Relaxed structures from a DFT study of interstitial N at the 30° Shockley partial in Ge (Fd-3m)

They can include metastable forms and reference structures, such as a clean host or a free molecule. Learned potentials proposed many of the starting structures, and made any amorphous part.

The defect in the dipole's cell (Ge576N), relaxed in r2SCAN:
577
Lattice="21.4749 -19.7064 0.976 20.3655 19.7064 -0.8394 0 0 16.0607" pbc="T T T"
Ge 12.509 9.427 -0.35
Ge 28.772 10.25 -0.271
Ge 14.838 10.271 -0.253
Ge 14.848 12.756 -0.261
Ge 17.224 6.146 -0.172
Ge 26.499 6.958 -0.169
Ge 19.522 9.418 -0.163
Ge 26.471 9.409 -0.191
Ge 21.843 10.232 -0.152
Ge 17.199 13.535 -0.164
Ge 24.165 13.511 -0.152
Ge 17.282 3.687 -0.093
Ge 24.252 3.68 -0.057
Ge 24.192 6.136 -0.125
Ge 19.547 6.958 -0.136
Ge 21.848 12.693 -0.133
Ge 17.246 15.999 -0.103
Ge 24.202 15.969 -0.092
Ge 19.594 16.816 -0.061
Ge 21.948 2.86 -0.041
Ge 19.756 -0.414 0.091
Ge 15.204 0.405 0.075
Ge 22.058 0.403 0.075
Ge 12.938 -0.429 0.153
Ge 12.969 -2.9 0.286
Ge 26.883 -2.865 0.278
Ge 29.324 -6.951 0.425
Ge 10.745 -6.302 0.461
Ge 31.656 -6.088 0.522
Ge 10.739 -3.895 0.456
Ge 31.654 -3.595 0.461
Ge 8.407 -7.024 0.583
Ge 6.139 -2.896 0.693
Ge 34.01 -2.766 0.805
Ge 6.208 -0.411 0.864
Ge 3.953 0.429 0.955
Ge 41.244 -0.414 1.06
Ge 38.939 0.428 1.09
Ge 4.234 2.887 1.193
Ge 34.215 -0.319 1.348
Ge 6.602 3.688 1.274
Ge 6.648 6.155 1.364
Ge 34.543 3.799 1.523
Ge 34.57 6.23 1.564
Ge 8.996 6.941 1.575
Ge 11.344 10.272 1.63
Ge 11.436 2.811 1.749
Ge 13.711 6.138 1.738
Ge 29.934 7.064 1.744
Ge 29.928 9.488 1.733
Ge 9.602 -0.653 1.787
Ge 32.23 3.042 1.756
Ge 13.757 3.672 1.829
Ge 27.661 6.156 1.838
Ge 16.037 6.969 1.811
Ge 16.019 9.439 1.77
Ge 18.352 10.244 1.833
Ge 25.314 10.223 1.825
Ge 18.363 12.708 1.848
Ge 25.311 12.675 1.839
Ge 18.463 2.863 1.941
Ge 27.712 3.698 1.904
Ge 20.715 6.137 1.884
Ge 23.03 6.951 1.882
Ge 23.002 9.408 1.856
Ge 20.692 13.521 1.877
Ge 20.741 15.982 1.94
Ge 23.067 16.807 1.933
Ge 25.418 2.868 1.962
Ge 20.777 3.678 1.955
Ge 16.294 -0.418 2.136
Ge 23.237 -0.416 2.093
Ge 30.072 -0.381 2.071
Ge 11.751 0.384 2.132
Ge 18.597 0.408 2.098
Ge 25.526 0.41 2.077
Ge 18.757 -16.811 2.183
Ge 21.082 -15.988 2.162
Ge 21.135 -13.527 2.245
Ge 21.069 -3.688 2.215
Ge 16.423 -2.875 2.227
Ge 23.381 -2.872 2.223
Ge 16.518 -12.681 2.31
Ge 23.462 -12.709 2.261
Ge 16.523 -10.232 2.338
Ge 23.479 -10.246 2.296
Ge 18.834 -9.416 2.295
Ge 25.808 -9.433 2.343
Ge 18.811 -6.961 2.283
Ge 25.797 -6.968 2.324
Ge 14.172 -6.162 2.349
Ge 21.124 -6.145 2.272
Ge 14.129 -3.708 2.292
Ge 28.084 -3.677 2.326
Ge 28.124 -6.144 2.404
Ge 9.58 -3.009 2.429
Ge 30.403 -2.812 2.402
Ge 32.213 0.682 2.399
Ge 30.491 -10.279 2.506
Ge 11.893 -9.456 2.466
Ge 11.88 -7.018 2.483
Ge 32.837 -6.947 2.557
Ge 7.254 -6.221 2.612
Ge 7.275 -3.781 2.648
Ge 35.18 -6.141 2.733
Ge 35.222 -3.667 2.781
Ge 7.58 0.375 2.79
Ge 37.594 -2.883 2.901
Ge 2.824 -0.425 2.943
Ge 0.537 0.42 2.986
Ge 37.883 -0.425 3.125
Ge 35.629 0.414 3.235
Ge 7.801 2.823 3.264
Ge 35.69 2.894 3.458
Ge 10.175 6.079 3.618
Ge 33.42 7.029 3.59
Ge 10.172 3.583 3.681
Ge 31.087 6.297 3.738
Ge 12.509 6.937 3.718
Ge 12.512 9.422 3.664
Ge 31.107 3.89 3.765
Ge 17.216 6.144 3.839
Ge 19.52 9.419 3.847
Ge 26.475 9.418 3.83
Ge 14.848 10.241 3.77
Ge 28.78 10.253 3.77
Ge 14.87 12.712 3.773
Ge 14.952 2.855 3.882
Ge 28.877 2.892 3.913
Ge 17.274 3.681 3.922
Ge 24.199 6.139 3.896
Ge 19.54 6.957 3.878
Ge 26.506 6.964 3.854
Ge 21.842 10.234 3.861
Ge 21.852 12.696 3.877
Ge 17.209 13.52 3.862
Ge 24.173 13.513 3.86
Ge 17.269 15.982 3.93
Ge 24.219 15.974 3.916
Ge 21.955 2.863 3.979
Ge 24.26 3.682 3.967
Ge 19.607 16.808 3.966
Ge 19.796 -0.41 4.106
Ge 26.651 -0.41 4.121
Ge 15.08 0.402 4.124
Ge 22.094 0.407 4.099
Ge 28.921 0.42 4.072
Ge 22.221 -16.817 4.158
Ge 17.627 -15.975 4.219
Ge 24.559 -15.988 4.184
Ge 17.594 -3.692 4.236
Ge 19.897 -2.868 4.212
Ge 12.77 -0.454 4.231
Ge 17.668 -13.518 4.294
Ge 24.62 -13.526 4.27
Ge 19.984 -12.7 4.263
Ge 26.959 -12.715 4.337
Ge 19.993 -10.241 4.298
Ge 22.312 -9.425 4.3
Ge 15.343 -6.968 4.346
Ge 22.293 -6.965 4.288
Ge 24.615 -6.153 4.316
Ge 17.649 -6.147 4.291
Ge 24.563 -3.693 4.254
Ge 12.971 -2.902 4.308
Ge 26.878 -2.862 4.297
Ge 13.062 -10.25 4.447
Ge 26.985 -10.244 4.364
Ge 15.364 -9.418 4.356
Ge 29.332 -6.947 4.436
Ge 29.324 -9.432 4.484
Ge 10.697 -6.171 4.488
Ge 31.669 -6.09 4.526
Ge 10.681 -3.708 4.489
Ge 31.681 -3.595 4.466
Ge 8.399 -7.01 4.616
Ge 6.18 -2.928 4.698
Ge 34.078 -2.847 4.805
Ge 6.399 -0.46 4.807
Ge 4.097 0.407 4.913
Ge 32.289 0.652 4.959
Ge 41.254 -0.426 5.127
Ge 34.442 -0.413 5.181
Ge 38.979 0.418 5.18
Ge 4.255 2.876 5.196
Ge 6.615 3.678 5.268
Ge 6.656 6.148 5.367
Ge 34.584 3.785 5.49
Ge 34.589 6.22 5.562
Ge 9.001 6.937 5.584
Ge 11.343 10.268 5.643
Ge 32.295 2.988 5.675
Ge 11.403 2.791 5.779
Ge 13.737 3.651 5.849
Ge 13.699 6.122 5.758
Ge 16.032 6.947 5.83
Ge 29.963 7.001 5.795
Ge 16.024 9.411 5.79
Ge 29.943 9.444 5.767
Ge 25.309 10.223 5.844
Ge 27.726 3.694 5.924
Ge 20.713 6.14 5.898
Ge 27.667 6.15 5.862
Ge 23.027 6.954 5.897
Ge 22.996 9.41 5.872
Ge 18.354 10.23 5.851
Ge 18.374 12.692 5.867
Ge 25.301 12.674 5.862
Ge 20.701 13.514 5.893
Ge 23.084 16.806 5.944
Ge 30.281 -0.358 6.005
Ge 18.464 2.868 5.954
Ge 25.429 2.864 5.987
Ge 20.776 3.682 5.969
Ge 20.758 15.974 5.957
Ge 16.326 -0.419 6.106
Ge 23.248 -0.415 6.139
Ge 18.617 0.412 6.088
Ge 25.548 0.407 6.138
Ge 18.759 -16.814 6.203
Ge 21.081 -15.982 6.182
Ge 21.068 -3.687 6.232
Ge 16.426 -2.875 6.235
Ge 23.38 -2.872 6.241
Ge 21.135 -13.522 6.263
Ge 16.53 -12.682 6.319
Ge 23.46 -12.701 6.278
Ge 23.481 -10.239 6.311
Ge 18.837 -9.417 6.311
Ge 18.811 -6.961 6.302
Ge 25.806 -6.959 6.338
Ge 21.124 -6.145 6.289
Ge 14.133 -3.712 6.314
Ge 28.107 -3.662 6.335
Ge 11.576 0.357 6.254
Ge 16.526 -10.231 6.352
Ge 25.812 -9.426 6.359
Ge 11.881 -7.022 6.45
Ge 14.175 -6.166 6.358
Ge 28.138 -6.134 6.413
Ge 30.441 -2.803 6.403
Ge 30.492 -10.284 6.518
Ge 11.891 -9.458 6.46
Ge 32.834 -6.952 6.573
Ge 7.24 -6.218 6.643
Ge 9.545 -2.999 6.579
Ge 7.248 -3.782 6.702
Ge 35.186 -6.177 6.751
Ge 35.24 -3.714 6.807
Ge 37.593 -2.891 6.92
Ge 2.914 -0.426 6.91
Ge 7.39 0.412 6.913
Ge 0.634 0.418 6.968
Ge 37.797 -0.422 7.161
Ge 35.523 0.464 7.187
Ge 9.528 -0.646 7.25
Ge 7.763 2.844 7.297
Ge 35.671 2.921 7.47
Ge 10.164 6.081 7.637
Ge 33.433 7.011 7.599
Ge 10.152 3.588 7.702
Ge 12.502 6.934 7.734
Ge 12.508 9.416 7.678
Ge 31.205 3.653 7.801
Ge 31.153 6.129 7.759
Ge 26.471 9.407 7.844
Ge 14.852 10.22 7.784
Ge 28.773 10.243 7.776
Ge 14.878 12.684 7.785
Ge 14.963 2.854 7.895
Ge 28.9 2.877 7.933
Ge 17.278 3.689 7.939
Ge 17.22 6.149 7.861
Ge 24.192 6.136 7.91
Ge 19.543 6.959 7.896
Ge 26.5 6.955 7.87
Ge 19.52 9.418 7.869
Ge 21.84 10.234 7.881
Ge 21.846 12.694 7.901
Ge 17.214 13.509 7.872
Ge 24.162 13.513 7.881
Ge 17.276 15.972 7.942
Ge 24.201 15.971 7.942
Ge 21.95 2.861 7.993
Ge 24.255 3.68 7.979
Ge 19.618 16.805 7.978
Ge 19.76 -0.413 8.13
Ge 26.815 -0.409 8.125
Ge 15.197 0.405 8.107
Ge 22.066 0.404 8.122
Ge 29.144 0.432 8.065
Ge 22.238 -16.817 8.166
Ge 17.625 -15.982 8.238
Ge 24.573 -15.989 8.188
Ge 19.892 -2.87 8.228
Ge 12.932 -0.429 8.184
Ge 17.665 -13.522 8.313
Ge 24.626 -13.527 8.278
Ge 19.982 -12.702 8.28
Ge 26.966 -12.723 8.346
Ge 19.995 -10.242 8.313
Ge 22.314 -9.424 8.316
Ge 22.299 -6.963 8.302
Ge 17.639 -6.148 8.308
Ge 24.621 -6.149 8.329
Ge 17.588 -3.691 8.253
Ge 24.571 -3.687 8.264
Ge 12.967 -2.9 8.318
Ge 26.895 -2.867 8.307
Ge 26.986 -10.251 8.376
Ge 15.359 -9.429 8.372
Ge 15.332 -6.977 8.363
Ge 29.329 -6.951 8.45
Ge 13.048 -10.247 8.46
Ge 29.323 -9.435 8.496
Ge 10.742 -6.301 8.496
Ge 31.664 -6.092 8.542
Ge 10.736 -3.894 8.489
Ge 31.681 -3.595 8.481
Ge 8.407 -7.028 8.622
Ge 6.136 -2.89 8.726
Ge 34.079 -2.855 8.792
Ge 6.205 -0.406 8.898
Ge 3.949 0.429 8.989
Ge 34.371 -0.405 9.116
Ge 41.325 -0.429 9.097
Ge 39.049 0.41 9.14
Ge 4.231 2.887 9.224
Ge 6.6 3.685 9.303
Ge 6.645 6.152 9.394
Ge 34.584 3.762 9.542
Ge 34.586 6.203 9.582
Ge 8.993 6.935 9.604
Ge 11.339 10.261 9.657
Ge 9.597 -0.65 9.819
Ge 11.434 2.811 9.78
Ge 13.709 6.138 9.771
Ge 29.976 6.979 9.761
Ge 16.02 9.429 9.82
Ge 29.947 9.428 9.752
Ge 32.328 2.893 9.867
Ge 13.754 3.672 9.861
Ge 27.731 3.684 9.94
Ge 20.712 6.138 9.915
Ge 27.676 6.141 9.867
Ge 16.036 6.963 9.852
Ge 23.026 6.953 9.913
Ge 22.998 9.409 9.887
Ge 18.352 10.237 9.871
Ge 25.311 10.224 9.856
Ge 18.366 12.699 9.891
Ge 25.309 12.676 9.871
Ge 20.693 13.517 9.915
Ge 18.46 2.864 9.972
Ge 25.435 2.86 9.989
Ge 20.774 3.68 9.984
Ge 20.747 15.978 9.985
Ge 23.07 16.807 9.971
Ge 23.287 -0.415 10.121
Ge 18.589 0.408 10.128
Ge 25.603 0.404 10.113
Ge 18.768 -16.823 10.217
Ge 21.087 -15.989 10.191
Ge 21.074 -3.687 10.244
Ge 16.288 -0.419 10.166
Ge 30.237 -0.398 10.169
Ge 11.747 0.384 10.163
Ge 21.137 -13.528 10.276
Ge 16.527 -12.69 10.34
Ge 23.462 -12.711 10.291
Ge 23.479 -10.248 10.325
Ge 18.836 -9.419 10.324
Ge 18.814 -6.963 10.312
Ge 21.127 -6.145 10.301
Ge 14.127 -3.711 10.322
Ge 28.084 -3.69 10.347
Ge 16.421 -2.876 10.258
Ge 23.389 -2.872 10.253
Ge 16.525 -10.239 10.367
Ge 25.807 -9.437 10.372
Ge 25.796 -6.972 10.352
Ge 14.17 -6.167 10.38
Ge 28.123 -6.156 10.43
Ge 30.406 -2.85 10.426
Ge 32.499 0.481 10.436
Ge 30.485 -10.287 10.535
Ge 11.894 -9.465 10.5
Ge 11.879 -7.025 10.515
Ge 9.578 -3.006 10.461
Ge 32.826 -6.963 10.586
Ge 7.249 -6.214 10.642
Ge 7.272 -3.775 10.679
Ge 35.186 -6.201 10.75
Ge 35.224 -3.748 10.784
Ge 7.576 0.378 10.824
Ge 37.592 -2.915 10.928
Ge 2.835 -0.426 10.99
Ge 0.552 0.414 11.041
Ge 35.743 0.415 11.036
Ge 37.959 -0.466 11.137
Ge 7.8 2.825 11.295
Ge 35.71 2.871 11.487
Ge 10.173 6.081 11.65
Ge 33.43 6.993 11.617
Ge 10.171 3.584 11.712
Ge 12.508 6.94 11.75
Ge 12.507 9.425 11.698
Ge 31.143 3.776 11.829
Ge 31.116 6.208 11.772
Ge 28.784 10.242 11.772
Ge 14.84 10.252 11.814
Ge 14.853 12.729 11.825
Ge 14.95 2.855 11.913
Ge 17.215 6.143 11.878
Ge 24.201 6.137 11.919
Ge 19.539 6.957 11.911
Ge 26.509 6.959 11.876
Ge 19.519 9.418 11.884
Ge 26.477 9.413 11.853
Ge 21.841 10.234 11.895
Ge 21.853 12.695 11.913
Ge 17.201 13.517 11.897
Ge 24.173 13.513 11.892
Ge 21.957 2.861 12.002
Ge 28.885 2.871 11.951
Ge 17.272 3.681 11.955
Ge 24.262 3.679 11.986
Ge 17.253 15.978 11.97
Ge 24.221 15.974 11.952
Ge 19.593 16.807 12.002
Ge 19.798 -0.414 12.124
Ge 22.099 0.405 12.109
Ge 29.053 0.415 12.147
Ge 22.218 -16.82 12.193
Ge 24.556 -15.992 12.217
Ge 19.898 -2.871 12.239
Ge 26.75 -0.409 12.164
Ge 15.076 0.402 12.153
Ge 17.636 -15.978 12.252
Ge 17.67 -13.521 12.329
Ge 24.614 -13.531 12.302
Ge 19.985 -12.701 12.294
Ge 19.994 -10.241 12.328
Ge 22.313 -9.425 12.33
Ge 22.296 -6.964 12.317
Ge 17.649 -6.152 12.32
Ge 24.618 -6.152 12.346
Ge 17.595 -3.696 12.265
Ge 24.573 -3.69 12.282
Ge 12.97 -2.902 12.338
Ge 26.894 -2.867 12.327
Ge 12.768 -0.454 12.26
Ge 26.952 -12.726 12.367
Ge 26.973 -10.26 12.395
Ge 15.362 -9.429 12.385
Ge 15.342 -6.976 12.374
Ge 33.973 -0.418 12.434
Ge 13.064 -10.277 12.473
Ge 29.307 -9.456 12.515
Ge 29.302 -6.983 12.468
Ge 10.697 -6.172 12.516
Ge 10.681 -3.709 12.518
Ge 31.599 -3.681 12.488
Ge 8.402 -7.018 12.63
Ge 31.628 -6.147 12.56
Ge 6.181 -2.924 12.731
Ge 33.938 -2.88 12.668
Ge 6.4 -0.458 12.845
Ge 4.098 0.408 12.958
Ge 41.231 -0.426 13.171
Ge 38.95 0.429 13.219
Ge 4.255 2.877 13.229
Ge 6.615 3.679 13.301
Ge 6.655 6.149 13.4
Ge 34.535 3.722 13.54
Ge 34.582 6.171 13.592
Ge 9 6.939 13.616
Ge 11.34 10.274 13.678
Ge 11.404 2.793 13.81
Ge 32.239 2.916 13.824
Ge 13.699 6.126 13.79
Ge 29.955 7.017 13.787
Ge 16.018 9.425 13.83
Ge 29.939 9.453 13.769
Ge 13.738 3.654 13.88
Ge 20.716 6.138 13.926
Ge 27.666 6.148 13.883
Ge 16.03 6.956 13.867
Ge 23.03 6.951 13.922
Ge 23 9.407 13.899
Ge 18.351 10.235 13.885
Ge 25.312 10.221 13.869
Ge 18.368 12.698 13.902
Ge 25.305 12.672 13.89
Ge 20.697 13.517 13.925
Ge 18.466 2.865 13.982
Ge 25.423 2.863 14.006
Ge 20.778 3.68 13.994
Ge 27.718 3.691 13.952
Ge 20.751 15.978 13.99
Ge 23.079 16.807 13.977
Ge 16.328 -0.42 14.131
Ge 23.24 -0.419 14.145
Ge 18.619 0.409 14.109
Ge 25.535 0.405 14.132
Ge 18.752 -16.805 14.245
Ge 21.077 -15.983 14.217
Ge 30.335 -0.36 14.154
N 33.997 0.092 14.194
Ge 21.132 -13.523 14.296
Ge 23.456 -12.704 14.31
Ge 23.477 -10.243 14.343
Ge 18.833 -9.422 14.341
Ge 18.81 -6.965 14.331
Ge 21.123 -6.149 14.319
Ge 14.134 -3.713 14.342
Ge 21.069 -3.691 14.26
Ge 16.427 -2.877 14.263
Ge 23.382 -2.875 14.268
Ge 11.579 0.358 14.285
Ge 16.516 -12.693 14.352
Ge 16.52 -10.24 14.382
Ge 25.806 -9.432 14.391
Ge 25.798 -6.968 14.371
Ge 14.177 -6.168 14.386
Ge 28.126 -6.146 14.45
Ge 28.098 -3.677 14.37
Ge 30.42 -2.818 14.446
Ge 11.894 -9.465 14.481
Ge 11.884 -7.028 14.474
Ge 30.488 -10.282 14.551
Ge 32.82 -6.946 14.607
Ge 9.548 -2.999 14.608
Ge 7.244 -6.222 14.662
Ge 7.252 -3.786 14.727
Ge 35.14 -6.069 14.763
Ge 35.139 -3.557 14.792
Ge 37.538 -2.87 14.931
Ge 2.896 -0.425 14.949
Ge 7.397 0.414 14.946
Ge 0.609 0.418 15.012
Ge 32.401 0.739 14.999
Ge 37.661 -0.401 15.141
Ge 9.533 -0.647 15.281
Ge 7.766 2.847 15.329
Ge 35.359 0.53 15.393
Ge 35.663 2.971 15.549
Ge 33.423 7.014 15.624
Ge 10.155 3.592 15.734
Ge 10.166 6.086 15.669
Ge 31.119 3.845 15.803
Ge 31.097 6.264 15.803
Ge 12.504 6.942 15.766
Ge 14.967 2.854 15.925
Ge 28.879 2.884 15.965
Ge 28.991 0.412 16.058
Ge 22.234 -16.816 16.2
Ge 24.571 -15.989 16.22
Ge 26.705 -0.409 16.155
Ge 17.616 -15.957 16.277
Ge 17.667 -13.505 16.344
Ge 24.624 -13.527 16.31
Ge 19.982 -12.693 16.313
Ge 19.995 -10.236 16.345
Ge 22.313 -9.422 16.347
Ge 22.296 -6.963 16.334
Ge 17.64 -6.147 16.337
Ge 17.589 -3.69 16.282
Ge 24.566 -3.691 16.298
Ge 19.893 -2.871 16.256
Ge 26.964 -12.723 16.378
Ge 26.985 -10.251 16.408
Ge 15.36 -9.424 16.401
Ge 15.334 -6.973 16.392
Ge 24.617 -6.151 16.362
Ge 13.051 -10.246 16.485
Ge 29.321 -9.434 16.531
